Relaxed point defects in ZrP2O7 (Pa-3)

Each is one defect in a periodic cell, named by the atoms that it adds and removes. Nearby atoms may have rearranged, and its site needn't be the most stable one. Unless it was free, the lattice is the bulk crystal's, which may come from another functional.

O in place of one Zr atom (O57P16Zr7, charge -2), loosely relaxed in r2SCAN:
80
Lattice="8.4691 8.4691 0 8.4691 0 -8.4691 0 8.4691 -8.4691" pbc="T T T"
O 11.946 12.025 -15.203
O 9.081 8.622 -14.468
P 11.781 11.732 -13.74
O 8.94 6.195 -13.565
P 9.357 7.674 -13.412
O 12.069 10.294 -13.397
O 10.424 12.156 -13.226
O 12.881 12.594 -13
O 10.826 7.622 -12.916
Zr 12.645 8.435 -12.721
Zr 8.459 12.502 -12.732
Zr 12.643 16.926 -12.64
O 8.035 10.542 -12.171
O 15.046 13.368 -12.165
O 8.549 8.062 -12.053
O 6.165 8.897 -12.109
O 13.083 14.928 -12.149
P 13.562 13.522 -11.913
P 7.565 9.204 -11.616
O 9.158 4.964 -10.94
O 3.61 8.905 -10.755
O 12.081 9.012 -10.777
O 9.019 12.718 -10.812
O 13.166 13.005 -10.547
O 15.595 9.45 -10.24
O 7.677 9.12 -10.098
O 9.138 14.966 -9.677
P 9.453 5.218 -9.485
P 9.341 13.539 -9.539
O 3.839 10.922 -9.381
O 8.324 1.36 -9.311
P 11.905 9.261 -9.287
P 3.433 9.441 -9.328
O 10.903 5.027 -9.159
O 8.906 6.532 -8.982
O 10.73 13.08 -9.022
O 12.295 10.686 -8.916
O 10.478 8.952 -8.824
O 8.71 4.036 -8.696
O 12.881 8.278 -8.595
O 4.705 8.766 -8.565
O 2.194 9.147 -8.629
Zr 12.639 12.715 -8.545
O 8.361 12.906 -8.42
Zr 8.502 8.494 -8.282
O 6.255 3.839 -8.24
O 7.769 1.79 -8.084
O 4.623 6.265 -8.097
O 6.131 11.922 -8.034
P 7.613 3.387 -7.809
O 8.163 10.469 -7.784
O 6.677 7.682 -7.749
O 13.039 6.029 -7.606
P 5.162 7.611 -7.624
P 7.572 11.857 -7.594
O 15.056 7.55 -7.538
P 13.616 7.443 -7.406
O 3.83 3.858 -6.499
O 7.922 3.583 -6.358
O 4.723 7.916 -6.203
O 8.925 8.105 -6.234
O 12.994 8.026 -6.123
O 7.694 12.256 -6.137
P 3.37 3.415 -5.122
O 1.882 3.618 -4.939
O 3.816 2.015 -4.772
P 9.231 7.556 -4.848
O 8.832 6.101 -4.709
O 10.661 7.834 -4.475
Zr 0.02 4.38 -4.361
O 3.996 4.418 -4.059
O 6.486 4.602 -3.954
O 6.094 9.362 -3.938
O 8.349 8.35 -3.759
O 5.024 6.629 -3.649
O 8.144 10.848 -3.633
P 5.208 5.158 -3.359
P 7.446 9.563 -3.325
O 5.096 4.869 -1.888
Zr 4.28 4.245 -0.068

O in place of one Zr atom (O57P16Zr7, charge +3, atomic moments summing to 2.6 μB), loosely relaxed in r2SCAN:
80
Lattice="8.4691 8.4691 0 8.4691 0 -8.4691 0 8.4691 -8.4691" pbc="T T T"
O 15.569 15.845 -15.697
O 12.036 12.171 -15.121
O 7.936 8.32 -14.881
O 8.715 6.144 -13.71
P 8.851 7.636 -13.66
P 11.784 11.829 -13.667
O 10.26 8.153 -13.59
O 12.158 10.395 -13.305
O 10.354 12.109 -13.244
O 12.73 12.778 -12.854
Zr 12.461 8.44 -12.785
Zr 4.16 8.473 -12.569
O 8.07 8.112 -12.386
O 7.98 10.632 -12.157
O 15.032 13.284 -12.098
O 13.25 15.048 -12.016
O 5.945 9.232 -11.779
P 13.575 13.588 -11.802
P 7.438 9.336 -11.578
O 9.23 4.866 -10.918
O 8.989 12.93 -10.787
O 12.224 8.822 -10.696
O 3.331 8.906 -10.699
O 13.16 13.111 -10.428
O 7.903 9.084 -10.163
O 15.798 9.264 -10.236
O 8.124 1.762 -9.63
O 9.222 14.982 -9.568
P 9.557 5.247 -9.498
P 9.36 13.434 -9.415
P 3.463 9.427 -9.304
P 12.132 9.21 -9.219
O 3.725 10.904 -9.209
O 11.006 5.102 -9.122
O 8.966 6.556 -9.048
O 12.455 10.676 -8.969
O 10.721 13.068 -8.899
O 8.852 4.083 -8.582
O 4.614 8.644 -8.611
O 10.804 8.782 -8.618
Zr 4.245 4.227 -8.466
O 13.408 8.442 -8.474
O 2.116 9.241 -8.523
Zr 4.366 12.798 -8.485
O 8.306 12.971 -8.368
O 7.759 1.824 -8.322
O 6.346 3.889 -8.263
Zr 8.65 8.486 -8.309
O 6.15 11.825 -8.093
O 4.732 6.219 -7.955
O 8.287 10.488 -7.863
P 7.688 3.489 -7.792
O 6.716 7.802 -7.733
O 13.551 6.117 -7.625
P 5.228 7.6 -7.567
P 7.57 11.787 -7.581
P 13.922 7.537 -7.285
O 3.84 3.789 -6.463
O 7.938 3.412 -6.337
O 9.029 8.113 -6.289
O 4.702 8.01 -6.195
O 7.647 12.167 -6.125
O 13.456 8.104 -5.987
P 3.307 3.31 -5.121
P 9.335 7.473 -4.962
O 3.57 1.84 -4.872
O 1.845 3.667 -4.929
O 8.849 6.05 -4.855
O 10.768 7.653 -4.551
Zr 8.398 4.088 -4.316
Zr 8.437 12.765 -4.337
O 4.079 4.051 -3.958
O 6.463 4.805 -3.961
O 6.071 9.013 -3.865
O 4.547 6.492 -3.8
O 8.478 8.269 -3.807
O 7.991 10.738 -3.729
P 7.457 9.381 -3.498
P 5.085 5.122 -3.39
O 5.065 4.914 -1.886

O in place of one Zr atom (O57P16Zr7, charge +1, atomic moments summing to 0.8 μB), loosely relaxed in r2SCAN:
80
Lattice="8.4691 8.4691 0 8.4691 0 -8.4691 0 8.4691 -8.4691" pbc="T T T"
O 15.524 15.783 -15.646
O 12.041 12.162 -15.127
O 7.944 8.279 -14.855
O 8.752 6.133 -13.673
P 11.778 11.839 -13.675
P 8.866 7.623 -13.647
O 10.271 8.158 -13.576
O 12.145 10.409 -13.302
O 10.357 12.143 -13.255
O 12.738 12.786 -12.873
Zr 12.505 8.451 -12.807
Zr 4.11 8.482 -12.514
O 8.1 8.102 -12.362
O 7.974 10.627 -12.165
O 15.03 13.349 -12.153
O 13.195 15.047 -11.979
O 5.952 9.203 -11.808
P 13.576 13.596 -11.815
P 7.44 9.33 -11.584
O 9.21 4.88 -10.924
O 8.994 12.915 -10.816
O 12.223 8.792 -10.687
O 3.343 8.95 -10.684
O 13.214 13.067 -10.451
O 15.66 9.404 -10.263
O 7.879 9.086 -10.156
O 8.339 1.665 -9.578
O 9.308 15.03 -9.575
P 9.524 5.239 -9.488
P 9.409 13.528 -9.483
P 12.133 9.186 -9.212
P 3.422 9.374 -9.228
O 3.736 10.867 -9.162
O 10.979 5.072 -9.12
O 8.988 6.589 -9.068
O 12.441 10.652 -8.974
O 10.768 13.061 -8.993
O 4.731 8.644 -8.685
O 8.781 4.15 -8.58
O 10.798 8.77 -8.608
Zr 4.341 12.72 -8.525
Zr 12.731 12.684 -8.486
O 13.381 8.42 -8.444
O 2.23 9.004 -8.399
O 8.374 13.002 -8.399
Zr 8.642 8.497 -8.292
O 7.945 1.828 -8.219
O 6.313 3.802 -8.248
O 6.193 11.877 -8.135
O 4.751 6.217 -7.982
O 8.306 10.515 -7.893
P 7.677 3.391 -7.81
O 6.748 7.772 -7.707
O 13.512 6.088 -7.622
P 5.243 7.606 -7.609
P 7.622 11.845 -7.635
P 13.881 7.497 -7.256
O 3.81 3.798 -6.478
O 7.922 3.473 -6.336
O 9.002 8.159 -6.258
O 4.695 8.025 -6.241
O 7.681 12.208 -6.169
O 13.392 8.049 -5.963
P 3.3 3.302 -5.139
O 3.593 1.838 -4.9
O 1.835 3.629 -4.927
P 9.268 7.54 -4.903
O 8.805 6.101 -4.827
O 10.714 7.704 -4.512
Zr 8.394 4.115 -4.312
Zr 8.429 12.732 -4.333
O 4.062 4.053 -3.976
O 6.441 4.804 -3.976
O 6.031 9.042 -3.914
O 4.536 6.489 -3.832
O 8.422 8.328 -3.778
O 7.927 10.769 -3.766
P 5.068 5.123 -3.408
P 7.378 9.431 -3.387
O 5.031 4.922 -1.908

O in place of one Zr atom (O57P16Zr7, charge -1, atomic moments summing to 0.8 μB), loosely relaxed in r2SCAN:
80
Lattice="8.4691 8.4691 0 8.4691 0 -8.4691 0 8.4691 -8.4691" pbc="T T T"
O 15.117 15.985 -16.009
O 11.945 12.08 -15.188
O 8.896 8.53 -14.577
P 11.79 11.767 -13.724
O 8.927 6.17 -13.57
P 9.275 7.654 -13.456
O 12.111 10.33 -13.399
O 10.426 12.157 -13.202
O 10.753 7.753 -13.046
O 12.88 12.644 -12.992
Zr 12.634 8.448 -12.743
Zr 8.453 12.533 -12.733
Zr 4.169 8.473 -12.597
O 8.042 10.564 -12.178
O 8.479 8.07 -12.119
O 6.131 8.969 -12.053
O 15.057 13.367 -12.138
O 13.126 14.965 -12.139
P 13.574 13.547 -11.897
P 7.555 9.24 -11.612
O 9.193 4.945 -10.942
O 12.079 8.975 -10.779
O 8.986 12.773 -10.803
O 3.554 8.881 -10.724
O 13.155 13.039 -10.536
O 15.618 9.434 -10.231
O 7.729 9.129 -10.105
O 9.135 14.988 -9.608
P 9.469 5.225 -9.487
P 9.329 13.547 -9.509
O 8.334 1.425 -9.353
P 11.926 9.265 -9.296
P 3.429 9.382 -9.282
O 3.771 10.878 -9.32
O 10.917 5.036 -9.136
O 8.927 6.549 -9.008
O 12.315 10.691 -8.953
O 10.715 13.078 -9.013
O 10.531 8.923 -8.782
O 8.71 4.063 -8.684
O 12.97 8.322 -8.598
O 4.735 8.746 -8.579
O 2.211 9.031 -8.552
Zr 12.639 12.719 -8.541
O 8.34 12.916 -8.404
Zr 8.524 8.493 -8.28
O 6.252 3.842 -8.238
O 7.791 1.809 -8.108
O 4.634 6.256 -8.077
O 6.122 11.899 -8.044
P 7.614 3.404 -7.807
O 8.17 10.468 -7.783
O 6.701 7.667 -7.749
O 13.126 6.05 -7.639
P 5.189 7.596 -7.618
P 7.562 11.846 -7.587
P 13.624 7.468 -7.417
O 3.82 3.822 -6.508
O 7.922 3.578 -6.353
O 4.744 7.927 -6.204
O 8.933 8.121 -6.233
O 13.122 8.067 -6.119
O 7.663 12.248 -6.129
P 3.349 3.386 -5.134
O 1.862 3.601 -4.954
P 9.252 7.558 -4.861
O 3.774 1.98 -4.777
O 8.842 6.108 -4.723
O 10.697 7.808 -4.515
Zr 0.01 4.341 -4.346
O 3.989 4.367 -4.065
O 6.475 4.646 -3.965
O 6.104 9.287 -3.926
O 8.403 8.352 -3.743
O 4.921 6.61 -3.647
O 8.115 10.832 -3.637
P 5.175 5.145 -3.37
P 7.453 9.531 -3.324
O 5.074 4.833 -1.898
Zr 4.273 4.205 -0.081

O in place of one Zr atom (O57P16Zr7, charge -3, atomic moments summing to 0.9 μB), loosely relaxed in r2SCAN:
80
Lattice="8.4691 8.4691 0 8.4691 0 -8.4691 0 8.4691 -8.4691" pbc="T T T"
O 11.892 12.058 -15.179
O 8.686 8.497 -14.395
P 11.767 11.744 -13.718
O 12.119 10.323 -13.395
O 8.913 6.184 -13.281
P 9.225 7.69 -13.317
O 10.403 12.096 -13.185
O 10.735 7.801 -13.021
O 12.828 12.672 -13.003
Zr 8.463 4.281 -12.729
Zr 8.472 12.562 -12.68
Zr 12.639 16.864 -12.629
O 6.142 8.933 -12.125
O 7.968 10.635 -12.071
O 15.02 13.308 -12.109
O 13.112 14.918 -11.991
O 8.56 8.18 -11.9
P 13.547 13.485 -11.85
P 7.5 9.285 -11.553
O 9.063 4.794 -10.768
O 3.533 8.907 -10.764
O 12.178 8.929 -10.785
O 9.159 12.873 -10.822
O 15.649 9.254 -10.519
O 13.134 12.887 -10.524
O 7.493 9.238 -10.031
O 8.591 2.291 -9.523
P 9.444 5.333 -9.415
P 11.797 9.252 -9.352
P 9.45 13.496 -9.438
O 9.349 14.937 -9.382
O 9.156 6.806 -9.256
P 3.5 9.335 -9.287
O 3.907 10.826 -9.289
O 10.859 4.965 -9.058
O 10.284 9.327 -9.144
O 12.439 10.549 -8.879
O 10.769 12.879 -8.907
O 4.85 8.584 -8.731
Zr 12.716 12.57 -8.501
Zr 4.269 12.67 -8.506
O 8.325 12.774 -8.535
O 12.215 8.071 -8.416
O 2.373 8.981 -8.449
O 8.507 4.705 -8.287
Zr 8.506 8.572 -8.342
O 6.29 3.608 -8.163
O 8.463 2.189 -8.131
O 4.758 6.116 -8.125
O 14.742 7.982 -8.003
O 6.11 11.906 -7.949
P 7.695 3.513 -7.669
P 5.237 7.497 -7.675
O 6.761 7.58 -7.698
O 13.19 5.985 -7.622
O 8.111 10.457 -7.591
P 13.468 7.497 -7.516
P 7.56 11.872 -7.535
O 3.849 3.808 -6.451
O 9.175 8.016 -6.448
O 4.663 7.843 -6.316
O 7.854 3.577 -6.185
O 7.738 12.455 -6.155
O 13.073 7.915 -6.084
P 3.361 3.328 -5.097
P 9.303 7.501 -5.017
O 1.896 3.623 -4.876
O 8.868 6.049 -4.901
O 3.713 1.886 -4.838
O 10.72 7.699 -4.536
Zr 4.184 8.419 -4.344
O 6.094 9.208 -4.303
O 8.378 8.319 -4.071
O 4.093 4.176 -3.978
O 6.524 4.712 -3.853
O 8.016 10.774 -3.901
O 4.821 6.537 -3.716
P 7.372 9.443 -3.49
P 5.172 5.125 -3.326
O 5.048 4.886 -1.847

O in place of one P atom (O57P15Zr8, charge +1), loosely relaxed in r2SCAN:
80
Lattice="8.4691 8.4691 0 8.4691 0 -8.4691 0 8.4691 -8.4691" pbc="T T T"
O 9.259 7.873 -15.092
P 9.383 7.602 -13.613
O 12.057 10.366 -13.531
O 10.356 11.697 -13.498
O 8.871 6.234 -13.231
O 10.796 7.838 -13.112
O 8.468 8.678 -12.911
O 11.348 11.213 -12.8
O 12.519 13.017 -12.808
Zr 8.448 4.266 -12.715
Zr 4.28 8.485 -12.687
O 6.165 9.239 -12.196
O 14.988 13.202 -12.21
O 13.399 15.121 -11.965
O 8.033 10.879 -11.933
P 7.613 9.421 -11.813
P 13.547 13.598 -11.831
O 9.34 13.217 -10.875
O 9.056 4.815 -10.765
O 3.622 9.032 -10.793
O 12.105 9.057 -10.824
O 7.944 8.847 -10.449
O 13.261 13.143 -10.394
P 3.327 9.399 -9.362
P 9.41 13.634 -9.417
P 9.201 5.077 -9.308
P 11.838 9.312 -9.348
O 9.075 15.095 -9.245
O 10.758 4.812 -9.032
O 10.415 8.957 -8.973
O 1.859 9.296 -9.028
O 3.891 10.757 -8.992
O 12.216 10.715 -8.947
O 8.811 6.436 -8.833
O 10.722 13.249 -8.788
O 8.227 12.84 -8.71
O 12.767 8.299 -8.583
O 8.493 3.968 -8.51
Zr 4.234 4.216 -8.452
O 4.031 8.323 -8.453
Zr 0.042 8.473 -8.474
Zr 8.462 8.499 -8.449
Zr 4.391 12.674 -8.428
O 15.107 7.769 -7.968
O 6.482 8.019 -8.017
O 6.131 3.545 -7.928
O 8.136 10.467 -7.944
O 4.845 6.111 -7.813
O 13.321 6.072 -7.717
O 6.154 11.972 -7.727
O 7.897 1.785 -7.605
O 11.002 4.498 -7.594
P 5.101 7.581 -7.577
P 7.666 11.862 -7.605
P 7.531 3.234 -7.475
P 13.679 7.532 -7.547
O 3.628 3.834 -6.489
O 9.043 8.102 -6.48
O 13.378 8.045 -6.163
O 8.129 12.325 -6.249
O 7.829 3.778 -6.097
O 4.832 7.983 -6.136
P 3.359 3.355 -5.085
P 9.409 7.566 -5.111
O 9.066 6.091 -4.975
O 3.665 1.891 -4.903
O 10.84 7.83 -4.725
O 1.999 3.759 -4.573
O 4.442 4.083 -4.162
Zr 8.472 4.294 -4.2
Zr 4.273 8.379 -4.192
O 8.493 8.278 -4.038
O 6.168 9.1 -3.792
O 8.079 10.74 -3.729
O 6.661 4.998 -3.639
O 4.679 6.5 -3.549
P 5.194 5.102 -3.276
P 7.593 9.365 -3.327
O 4.97 4.716 -1.831
O 7.754 9.097 -1.849

O in place of one P atom (O57P15Zr8, charge +3, atomic moments summing to 1.7 μB), loosely relaxed in r2SCAN:
80
Lattice="8.4691 8.4691 0 8.4691 0 -8.4691 0 8.4691 -8.4691" pbc="T T T"
O 9.234 7.819 -15.123
O 10.232 11.667 -13.656
P 9.403 7.612 -13.64
O 11.879 10.286 -13.64
O 8.954 6.249 -13.171
O 10.837 7.892 -13.201
O 8.529 8.715 -12.93
O 11.083 11.021 -12.937
O 12.735 12.94 -12.841
O 6.192 9.118 -12.207
O 15.119 13.296 -12.167
O 7.968 10.882 -11.952
O 13.283 15.051 -12.003
P 7.627 9.4 -11.824
P 13.687 13.604 -11.777
O 9.403 13.184 -10.906
O 12.063 9.057 -10.847
O 9.079 4.728 -10.698
O 3.689 9.074 -10.73
O 7.991 8.852 -10.459
O 13.396 13.131 -10.372
P 9.464 13.702 -9.481
P 11.825 9.346 -9.368
O 9.041 15.142 -9.381
P 9.038 5.049 -9.263
P 3.317 9.384 -9.3
O 1.838 9.292 -9.02
O 12.09 10.794 -9.049
O 10.685 4.734 -8.86
O 10.454 8.877 -8.927
O 10.802 13.433 -8.856
O 8.767 6.424 -8.812
O 3.851 10.76 -8.846
O 8.34 12.886 -8.701
O 12.895 8.482 -8.595
Zr 4.533 12.64 -8.491
O 8.383 3.961 -8.435
Zr 4.213 4.229 -8.44
O 3.995 8.314 -8.371
Zr 8.47 8.532 -8.436
O 6.478 8.07 -8.048
O 8.193 10.508 -7.962
O 6.038 3.421 -7.872
O 13.124 6.113 -7.86
O 15.098 7.636 -7.922
O 4.911 6.103 -7.807
O 6.262 12.072 -7.735
O 10.933 4.543 -7.553
P 13.634 7.54 -7.574
P 5.131 7.576 -7.559
P 7.79 11.913 -7.614
O 7.876 1.74 -7.533
P 7.431 3.161 -7.399
O 3.506 3.797 -6.541
O 9.016 8.113 -6.463
O 13.306 7.967 -6.165
O 8.236 12.348 -6.247
O 4.905 7.954 -6.099
O 7.723 3.753 -6.042
P 3.415 3.377 -5.106
P 9.378 7.582 -5.092
O 9.094 6.086 -4.979
O 3.744 1.923 -4.888
O 10.799 7.891 -4.681
O 2.119 3.79 -4.452
O 4.604 4.157 -4.371
Zr 4.249 0.057 -4.221
Zr 0.112 4.246 -4.25
Zr 8.404 4.324 -4.174
Zr 4.311 8.333 -4.165
O 8.425 8.25 -4.021
O 6.141 9.179 -3.787
O 8.112 10.742 -3.762
O 6.686 5.119 -3.535
O 4.616 6.482 -3.45
P 5.196 5.1 -3.304
P 7.582 9.39 -3.326
O 4.891 4.54 -1.921
O 7.716 9.154 -1.839
Zr 8.469 8.452 -0.024

O in place of one P atom (O57P15Zr8, charge -1), loosely relaxed in r2SCAN:
80
Lattice="8.4691 8.4691 0 8.4691 0 -8.4691 0 8.4691 -8.4691" pbc="T T T"
Zr 8.471 8.47 -16.928
Zr 12.653 12.677 -16.836
O 11.304 12.016 -15.297
O 9.174 7.94 -15.043
O 12.054 10.104 -14.101
O 11.45 11.415 -13.942
P 9.373 7.569 -13.589
O 10.132 11.247 -13.383
O 8.822 6.205 -13.269
O 10.812 7.698 -13.143
O 8.546 8.625 -12.761
Zr 8.436 4.247 -12.674
Zr 4.281 8.485 -12.675
Zr 12.68 8.522 -12.737
Zr 8.564 12.67 -12.725
O 12.646 12.974 -12.695
O 6.187 9.241 -12.276
O 15.079 13.274 -12.088
O 13.484 15.214 -11.998
O 8.019 10.871 -11.905
P 7.601 9.422 -11.795
P 13.587 13.666 -11.812
O 11.989 9.151 -10.891
O 9.284 13.22 -10.849
O 9.086 4.651 -10.731
O 3.628 8.859 -10.737
O 7.832 8.894 -10.396
O 13.321 13.352 -10.3
P 3.33 9.404 -9.367
P 11.823 9.369 -9.398
P 9.352 13.584 -9.382
P 9.388 5.127 -9.336
O 3.758 10.846 -9.253
O 8.903 6.535 -9.072
O 9.002 15.039 -9.144
O 10.859 4.993 -9.013
O 10.404 9.084 -8.952
O 1.886 9.182 -8.971
O 12.301 10.734 -8.98
O 10.678 13.199 -8.771
O 12.744 8.273 -8.721
O 8.192 12.75 -8.681
Zr 4.255 4.271 -8.492
Zr 8.47 8.469 -8.465
O 8.644 4.177 -8.328
O 4.202 8.608 -8.321
O 6.21 3.677 -8.085
O 6.545 7.846 -8.012
O 15.037 7.771 -7.946
O 8.001 10.406 -7.865
O 7.928 1.882 -7.764
O 4.642 6.208 -7.837
O 6.039 11.963 -7.786
O 13.189 6.094 -7.652
P 13.583 7.552 -7.577
P 7.536 11.819 -7.578
P 7.571 3.334 -7.538
P 5.127 7.602 -7.549
O 3.748 3.808 -6.477
O 9.1 8.02 -6.527
O 13.23 8.164 -6.243
O 7.958 12.298 -6.214
O 7.7 3.745 -6.089
O 4.974 7.933 -6.082
P 3.411 3.435 -5.05
P 9.393 7.528 -5.124
O 9.161 6.031 -5.002
O 3.743 1.992 -4.738
O 1.985 3.784 -4.68
O 10.764 7.92 -4.643
O 8.305 8.177 -4.171
O 4.348 4.309 -4.121
O 6.109 9.243 -3.754
O 6.693 4.979 -3.652
O 8.171 10.664 -3.741
O 4.822 6.662 -3.484
P 7.569 9.332 -3.361
P 5.253 5.226 -3.217
O 7.787 8.991 -1.9
O 5.006 4.814 -1.778

O in place of one P atom (O57P15Zr8, charge -3), loosely relaxed in r2SCAN:
80
Lattice="8.4691 8.4691 0 8.4691 0 -8.4691 0 8.4691 -8.4691" pbc="T T T"
O 11.698 11.941 -15.531
O 9.012 8.093 -14.968
P 9.233 7.546 -13.569
O 8.887 6.074 -13.504
O 10.619 7.819 -13.039
O 10.425 11.975 -12.865
O 11.982 10.268 -12.849
Zr 12.629 8.434 -12.657
Zr 8.602 12.645 -12.73
O 8.176 8.245 -12.626
Zr 12.826 16.6 -12.583
O 11.732 11.617 -12.489
O 12.653 14.427 -12.539
O 6.012 9.415 -12.202
O 14.973 13.358 -12.21
O 8.12 10.706 -12.149
P 7.459 9.403 -11.8
P 13.801 14.122 -11.569
O 5.742 7.083 -11.192
O 9.05 4.731 -10.908
O 3.321 8.634 -10.853
O 8.953 13.199 -10.714
O 12.333 8.634 -10.553
O 7.709 9.064 -10.343
O 13.329 13.303 -10.349
O 3.676 10.795 -9.636
P 9.389 5.213 -9.516
P 3.268 9.363 -9.525
O 10.851 5.178 -9.253
O 8.778 6.577 -9.263
P 11.883 9.262 -9.256
P 9.326 13.572 -9.31
O 12.326 10.714 -9.115
O 10.39 9.086 -9.035
O 9.09 15.039 -9.016
O 1.905 9.151 -8.881
O 10.738 13.165 -8.938
O 4.333 8.64 -8.599
Zr 12.577 4.136 -8.457
O 8.674 4.204 -8.532
Zr 8.432 8.46 -8.514
Zr 12.718 12.699 -8.483
O 8.358 12.813 -8.333
O 15.003 7.847 -8.11
O 12.573 8.493 -8.056
O 6.093 11.816 -8.064
O 7.893 1.933 -7.988
O 6.253 3.806 -8.025
O 4.57 6.241 -7.875
O 6.526 7.843 -7.872
O 8.127 10.379 -7.827
O 13.247 6.093 -7.745
P 7.663 3.39 -7.647
P 5.043 7.658 -7.598
P 7.491 11.73 -7.573
P 13.669 7.493 -7.462
O 9.122 7.855 -6.669
O 3.676 3.654 -6.558
O 8.004 3.706 -6.222
O 4.657 8.115 -6.211
O 7.645 12.106 -6.116
O 13.704 7.846 -5.99
P 9.454 7.537 -5.223
P 3.318 3.164 -5.143
O 3.663 1.724 -4.917
O 10.897 7.771 -4.929
O 1.851 3.498 -4.84
O 8.965 6.166 -4.832
O 8.631 8.603 -4.378
Zr 8.381 12.655 -4.29
O 4.167 4.043 -4.15
O 6.571 4.75 -4.018
O 4.717 6.445 -3.89
O 6.206 8.941 -3.853
P 5.189 5.056 -3.453
O 7.888 10.774 -3.537
P 7.6 9.294 -3.407
O 5.089 4.828 -1.992
O 7.91 8.805 -2.006
Zr 8.468 8.478 -0.017

O in place of one P atom (O57P15Zr8, charge +2, atomic moments summing to 2.6 μB), loosely relaxed in r2SCAN:
80
Lattice="8.4691 8.4691 0 8.4691 0 -8.4691 0 8.4691 -8.4691" pbc="T T T"
O 9.248 7.813 -15.123
P 9.41 7.579 -13.638
O 10.271 11.715 -13.58
O 12.043 10.395 -13.444
O 8.917 6.211 -13.219
O 10.83 7.819 -13.176
O 8.511 8.667 -12.93
O 12.721 13.01 -12.871
O 10.955 10.867 -12.799
Zr 8.501 12.728 -12.695
O 6.195 9.106 -12.182
O 15.116 13.29 -12.149
O 7.978 10.855 -11.955
O 13.312 15.087 -11.961
P 7.639 9.379 -11.823
P 13.676 13.62 -11.786
O 9.392 13.173 -10.899
O 12.06 8.995 -10.807
O 9.115 4.771 -10.713
O 3.659 9.089 -10.744
O 8.018 8.829 -10.458
O 13.368 13.126 -10.385
P 9.46 13.71 -9.489
O 9.039 15.152 -9.394
P 9.041 5.043 -9.268
P 11.823 9.331 -9.348
P 3.306 9.394 -9.31
O 12.045 10.795 -9.066
O 1.831 9.3 -9.016
O 10.471 8.835 -8.87
O 3.844 10.772 -8.874
O 10.8 13.456 -8.86
O 10.682 4.746 -8.85
O 8.738 6.399 -8.778
O 8.351 12.909 -8.671
O 8.376 3.912 -8.502
O 12.935 8.545 -8.542
Zr 4.524 12.66 -8.53
Zr 12.671 12.695 -8.465
Zr 8.468 16.916 -8.474
O 3.998 8.315 -8.404
Zr 8.469 8.521 -8.432
O 6.475 8.066 -8.069
O 8.188 10.512 -8
O 6.029 3.403 -7.923
O 13.094 6.131 -7.882
O 15.107 7.609 -7.904
O 4.905 6.104 -7.823
O 6.25 12.076 -7.787
P 13.64 7.538 -7.562
P 5.125 7.578 -7.573
P 7.773 11.908 -7.628
O 7.859 1.734 -7.52
O 10.915 4.488 -7.542
P 7.418 3.162 -7.425
O 3.511 3.783 -6.561
O 8.986 8.129 -6.443
O 8.185 12.302 -6.241
O 7.698 3.799 -6.094
O 13.321 7.941 -6.145
O 4.9 7.968 -6.125
P 3.418 3.389 -5.115
P 9.373 7.588 -5.078
O 9.102 6.095 -4.972
O 3.786 1.945 -4.878
O 10.799 7.915 -4.693
O 2.094 3.762 -4.492
O 4.563 4.225 -4.387
Zr 0.09 4.245 -4.253
Zr 4.261 0.059 -4.214
Zr 4.267 8.427 -4.206
O 8.438 8.256 -3.992
O 6.147 9.197 -3.79
O 8.125 10.744 -3.718
O 6.723 5.041 -3.575
O 4.727 6.546 -3.493
P 5.241 5.144 -3.34
P 7.573 9.391 -3.307
O 4.893 4.591 -1.947
O 7.699 9.148 -1.818

O in place of one P atom (O57P15Zr8, charge -2, atomic moments summing to 0.9 μB), loosely relaxed in r2SCAN:
80
Lattice="8.4691 8.4691 0 8.4691 0 -8.4691 0 8.4691 -8.4691" pbc="T T T"
O 11.663 12.292 -15.324
O 8.982 8.017 -14.973
P 9.241 7.617 -13.532
O 8.914 6.162 -13.287
O 10.335 11.575 -13.334
O 10.641 7.954 -13.067
O 12.18 10.355 -12.949
O 8.227 8.443 -12.655
Zr 12.66 8.374 -12.617
Zr 12.847 16.609 -12.576
O 12.648 14.427 -12.546
O 11.324 11.329 -12.447
O 14.948 13.293 -12.266
O 6.013 9.477 -12.198
O 8.074 10.841 -11.991
P 7.444 9.481 -11.754
P 13.818 14.111 -11.608
O 5.818 7.068 -11.281
O 9.225 13.279 -10.897
O 8.908 4.58 -10.813
O 3.457 8.709 -10.797
O 12.242 8.701 -10.587
O 13.342 13.343 -10.353
O 7.676 9.071 -10.316
P 9.358 5.189 -9.502
P 3.329 9.324 -9.421
O 3.619 10.787 -9.382
P 9.335 13.53 -9.404
O 10.833 5.099 -9.315
O 8.838 6.605 -9.339
P 11.83 9.334 -9.274
O 12.293 10.777 -9.169
O 10.341 9.185 -9.039
O 8.906 14.935 -9.032
O 10.717 13.206 -8.878
O 1.983 8.95 -8.815
O 8.302 12.525 -8.764
Zr 4.251 4.248 -8.489
Zr 8.434 8.453 -8.506
O 4.45 8.627 -8.535
Zr 8.481 16.917 -8.498
Zr 12.548 4.202 -8.364
O 8.664 4.349 -8.346
O 6.248 3.731 -8.07
O 14.972 7.974 -8.139
O 12.534 8.571 -8.085
O 8.024 1.959 -8.033
O 6.054 11.906 -7.911
O 4.582 6.217 -7.814
O 13.24 6.188 -7.841
O 6.596 7.725 -7.794
O 7.978 10.312 -7.719
P 7.656 3.372 -7.641
P 7.506 11.75 -7.619
P 5.108 7.612 -7.536
P 13.643 7.581 -7.502
O 9.249 7.861 -6.706
O 3.696 3.648 -6.551
O 7.92 12.354 -6.291
O 7.871 3.612 -6.16
O 4.732 8.076 -6.141
O 13.661 7.888 -6.02
P 9.488 7.488 -5.261
P 3.339 3.151 -5.143
O 9.062 6.051 -5.012
O 3.625 1.699 -4.932
O 1.915 3.574 -4.772
O 10.871 7.78 -4.805
O 8.485 8.379 -4.424
Zr 8.449 4.243 -4.278
Zr 8.401 12.671 -4.305
O 4.301 3.943 -4.156
O 6.577 4.898 -3.916
O 4.586 6.392 -3.803
O 7.923 10.698 -3.775
O 6.177 8.896 -3.738
P 5.137 5.029 -3.384
P 7.618 9.253 -3.446
O 8.023 8.882 -2.033
O 5.059 4.758 -1.934
